Relaxed structures from a DFT study of PF3 adsorbed on Al/Ni-terminated NiAl(110) precovered with 4.9 Al(CH3) per nm²

They can include metastable forms and reference structures, such as a clean host or a free molecule. Learned potentials proposed many of the starting structures, and made any amorphous part.

A slab (Al64C8F3H24Ni56P), relaxed in rev-vdW-DF2 with the first 56 atoms held:
156
Lattice="14.112 0 0 -4.704 11.6418 0 0 0 22.5" pbc="T T F"
Ni 0 0 6
Ni 7.056 0 6
Al 4.704 0.832 6
Al 11.76 0.832 6
Ni 2.352 1.663 6
Ni 9.408 1.663 6
Al 0 2.495 6
Al 7.056 2.495 6
Ni 4.704 3.326 6
Ni 11.76 3.326 6
Al 2.352 4.158 6
Al 9.408 4.158 6
Ni 0 4.989 6
Ni 7.056 4.989 6
Al -2.352 5.821 6
Al 4.704 5.821 6
Ni 2.352 6.652 6
Ni 9.408 6.652 6
Al 0 7.484 6
Al 7.056 7.484 6
Ni -2.352 8.316 6
Ni 4.704 8.316 6
Al 2.352 9.147 6
Al 9.408 9.147 6
Ni 0 9.979 6
Ni 7.056 9.979 6
Al -2.352 10.81 6
Al 4.704 10.81 6
Ni 3.528 0 8.037
Ni 10.584 0 8.037
Al 1.176 0.832 8.037
Al 8.232 0.832 8.037
Ni 5.88 1.663 8.037
Ni 12.936 1.663 8.037
Al 3.528 2.495 8.037
Al 10.584 2.495 8.037
Ni 1.176 3.326 8.037
Ni 8.232 3.326 8.037
Al -1.176 4.158 8.037
Al 5.88 4.158 8.037
Ni 3.528 4.989 8.037
Ni 10.584 4.989 8.037
Al 1.176 5.821 8.037
Al 8.232 5.821 8.037
Ni -1.176 6.652 8.037
Ni 5.88 6.652 8.037
Al 3.528 7.484 8.037
Al 10.584 7.484 8.037
Ni 1.176 8.316 8.037
Ni 8.232 8.316 8.037
Al -1.176 9.147 8.037
Al 5.88 9.147 8.037
Ni -3.528 9.979 8.037
Ni 3.528 9.979 8.037
Al 1.176 10.81 8.037
Al 8.232 10.81 8.037
Al 2.329 4.149 10.031
Al 9.404 4.153 10.029
Ni 2.349 6.644 10.05
Al 2.346 9.136 10.039
Al -2.34 10.813 10.033
Al 4.705 10.812 10.037
Al 4.718 0.857 10.078
Al 11.778 0.852 10.078
Ni 2.345 1.661 10.069
Ni 9.406 1.659 10.07
Al -0.02 2.481 10.088
Al 7.033 2.476 10.074
Ni 4.692 3.337 10.075
Ni 11.764 3.33 10.065
Ni -0.009 4.989 10.098
Ni 7.058 4.991 10.08
Al -2.33 5.844 10.085
Al 4.728 5.842 10.062
Ni 9.395 6.651 10.07
Al -0.014 7.475 10.102
Al 7.06 7.486 10.132
Ni -2.341 8.323 10.094
Ni 4.724 8.325 10.087
Al 9.392 9.124 10.074
Ni 0.007 9.989 10.06
Ni 7.051 9.982 10.082
Ni -4.698 11.63 10.063
Ni 2.352 11.635 10.078
Ni 10.56 4.973 11.944
Ni 3.525 0.039 12.032
Ni 10.578 0.012 12.019
Ni 8.234 3.303 12.016
Ni 3.503 4.986 11.97
Ni -3.487 9.957 11.996
Ni 3.513 9.968 12.011
Al 1.202 0.779 12.15
Ni 1.144 3.339 12.052
Al -1.22 4.187 12.13
Al 5.866 4.168 12.102
Al 10.6 7.446 12.122
Al 3.521 7.479 12.085
Ni 1.183 8.329 12.06
Al 1.172 10.821 12.103
Al 8.243 10.81 12.089
Al 8.261 0.78 12.16
Al 10.542 2.534 12.16
Al 3.473 2.553 12.167
Al 1.22 5.816 12.164
Al 8.256 5.756 12.164
Al -1.155 9.214 12.166
Al 5.854 9.198 12.182
Ni 5.877 1.682 12.283
Ni 12.928 1.676 12.3
Ni -1.138 6.688 12.315
Ni 5.864 6.653 12.277
Ni 8.266 8.306 12.3
Al 4.587 0.71 14.025
Al 11.624 0.685 14.019
Al 0.135 2.587 14.038
Al 7.196 2.643 14.016
Al 4.472 5.707 13.987
Al 2.386 9.171 13.952
Al 9.586 9.331 14.005
Al 7.075 7.439 14.134
P -1.139 6.69 14.388
F -2.294 5.982 15.231
F 0.077 6.053 15.215
F -1.164 8.066 15.207
C 4.038 5.463 15.891
C 2.463 9.172 15.915
C 9.92 9.647 15.917
C 11.322 0.521 15.955
C 4.295 0.554 15.963
C 0.392 2.659 15.984
C 7.466 2.798 15.958
H 2.992 5.126 15.977
H -3.49 10.488 16.029
C 7.112 7.377 16.107
H 1.242 3.31 16.241
H 8.138 3.64 16.187
H -0.884 11.231 16.201
H 5.944 11.318 16.171
H 3.623 1.356 16.313
H 10.848 1.438 16.343
H 1.966 8.279 16.324
H 3.507 9.177 16.267
H 1.962 10.059 16.333
H 0.593 1.654 16.389
H 7.931 1.88 16.354
H 4.681 4.703 16.362
H 10.38 8.762 16.386
H 12.258 0.368 16.512
H 5.231 0.627 16.537
H 6.52 2.953 16.499
H -0.503 3.055 16.489
H 4.143 6.396 16.465
H 6.666 6.449 16.491
H 8.14 7.447 16.491
H 6.541 8.221 16.53
H 8.999 9.885 16.469

A slab (Al64C8F3H24Ni56P), relaxed in rev-vdW-DF2 with the first 56 atoms held:
156
Lattice="14.112 0 0 -4.704 11.6418 0 0 0 22.5" pbc="T T F"
Ni 0 0 6
Ni 7.056 0 6
Al 4.704 0.832 6
Al 11.76 0.832 6
Ni 2.352 1.663 6
Ni 9.408 1.663 6
Al 0 2.495 6
Al 7.056 2.495 6
Ni 4.704 3.326 6
Ni 11.76 3.326 6
Al 2.352 4.158 6
Al 9.408 4.158 6
Ni 0 4.989 6
Ni 7.056 4.989 6
Al -2.352 5.821 6
Al 4.704 5.821 6
Ni 2.352 6.652 6
Ni 9.408 6.652 6
Al 0 7.484 6
Al 7.056 7.484 6
Ni -2.352 8.316 6
Ni 4.704 8.316 6
Al 2.352 9.147 6
Al 9.408 9.147 6
Ni 0 9.979 6
Ni 7.056 9.979 6
Al -2.352 10.81 6
Al 4.704 10.81 6
Ni 3.528 0 8.037
Ni 10.584 0 8.037
Al 1.176 0.832 8.037
Al 8.232 0.832 8.037
Ni 5.88 1.663 8.037
Ni 12.936 1.663 8.037
Al 3.528 2.495 8.037
Al 10.584 2.495 8.037
Ni 1.176 3.326 8.037
Ni 8.232 3.326 8.037
Al -1.176 4.158 8.037
Al 5.88 4.158 8.037
Ni 3.528 4.989 8.037
Ni 10.584 4.989 8.037
Al 1.176 5.821 8.037
Al 8.232 5.821 8.037
Ni -1.176 6.652 8.037
Ni 5.88 6.652 8.037
Al 3.528 7.484 8.037
Al 10.584 7.484 8.037
Ni 1.176 8.316 8.037
Ni 8.232 8.316 8.037
Al -1.176 9.147 8.037
Al 5.88 9.147 8.037
Ni -3.528 9.979 8.037
Ni 3.528 9.979 8.037
Al 1.176 10.81 8.037
Al 8.232 10.81 8.037
Al 2.346 4.152 10.041
Al 4.712 5.824 10.041
Al -2.355 10.808 10.032
Al 4.707 10.812 10.029
Al 4.718 0.854 10.07
Al 11.779 0.864 10.07
Ni 2.344 1.657 10.064
Ni 9.4 1.664 10.06
Al -0.025 2.482 10.08
Al 7.033 2.473 10.082
Ni 4.713 3.325 10.084
Ni 11.753 3.347 10.122
Al 9.415 4.16 10.089
Ni -0.005 4.996 10.064
Ni 7.054 4.973 10.059
Al 11.754 5.819 10.093
Ni 9.42 6.632 10.115
Ni 2.35 6.652 10.076
Al 0.025 7.502 10.08
Al 7.08 7.498 10.078
Ni -2.337 8.318 10.063
Ni 4.712 8.318 10.065
Al 2.337 9.123 10.068
Al 9.39 9.117 10.073
Ni -0.003 9.992 10.076
Ni 7.057 10 10.061
Ni 2.351 11.623 10.066
Ni 9.409 11.623 10.066
Ni 3.521 0.021 12.003
Ni 10.591 0.015 12.009
Ni 1.163 3.305 12.036
Ni 8.179 3.277 12.05
Ni 3.533 4.99 11.955
Ni -1.114 6.705 12.05
Ni 5.889 6.67 12.041
Ni -3.53 9.97 12.015
Ni 3.534 9.954 11.998
Al 1.196 0.781 12.146
Al 8.26 0.764 12.142
Al 10.52 2.503 12.133
Al -1.173 4.234 12.14
Al 8.208 5.76 12.105
Al 10.643 7.486 12.125
Al 5.859 9.202 12.136
Al 1.176 10.814 12.094
Al 8.233 10.809 12.087
Al 3.471 2.543 12.159
Al 5.845 4.221 12.176
Al 1.219 5.751 12.151
Al 3.582 7.435 12.163
Al -1.2 9.208 12.17
Ni 5.837 1.688 12.276
Ni 12.918 1.719 12.281
Ni 10.565 5.003 12.283
Ni 1.219 8.295 12.275
Ni 8.24 8.259 12.29
Al 4.553 0.682 14.009
Al 11.65 0.694 14.01
Al 7.162 2.523 14.041
Al 0.139 2.614 14.028
Al -0.051 7.389 14.045
Al 6.894 7.387 14.034
Al 2.502 9.311 14.007
Al 9.516 9.286 14.011
P 10.475 5.055 14.357
F 9.073 5.172 15.135
F 11.18 6.213 15.207
F 11.03 3.854 15.267
C 11.372 0.449 15.941
C 4.219 0.472 15.937
C 9.778 9.495 15.949
C 2.827 9.556 15.932
C 7.404 2.478 15.992
C 0.39 2.738 15.973
C -0.132 7.24 16.003
C 6.587 7.329 15.973
H 3.511 10.404 16.092
H 6.159 11.134 16.136
H -1.145 11.25 16.115
H 1.167 3.478 16.219
H 5.85 6.551 16.227
H -3.688 10.363 16.16
H 10.737 1.258 16.338
H 3.718 1.368 16.338
H 8.351 2.95 16.29
H -0.533 6.26 16.304
H 6.194 8.296 16.329
H 7.409 1.436 16.351
H 0.702 1.767 16.391
H -0.796 8.013 16.424
H 10.264 8.599 16.368
H 3.297 8.658 16.364
H 5.146 0.323 16.511
H 12.318 0.457 16.502
H -0.543 3.036 16.476
H 6.584 3.003 16.508
H 7.516 7.117 16.523
H 0.862 7.363 16.459
H 8.824 9.641 16.479
H 1.898 9.751 16.489
